Relaxed surfaces of PdSr2O3 (Immm)

Miller indices refer to the conventional cell with roughly a = 3.5 Å, b = 4.0 Å, c = 12.8 Å. A slab's termination, or an adsorbate's site, needn't be the most stable one. Unless it was free, the lattice is the bulk crystal's, which may come from another functional.

A (001) slab (6 O, 2 Pd and 4 Sr atoms), relaxed in r2SCAN+rVV10:
12
Lattice="3.507 0 0 0 3.9884 0 0 0 25.8729" pbc="T T F"
O 0 0 7.701
Sr 1.754 1.994 7.866
Pd 0 0 9.743
O 0 1.994 9.684
Sr 1.754 1.994 11.62
O 0 0 11.801
O 1.754 1.994 14.072
Sr 0 0 14.253
Pd 1.754 1.994 16.13
O 1.754 0 16.189
Sr 0 0 18.007
O 1.754 1.994 18.172
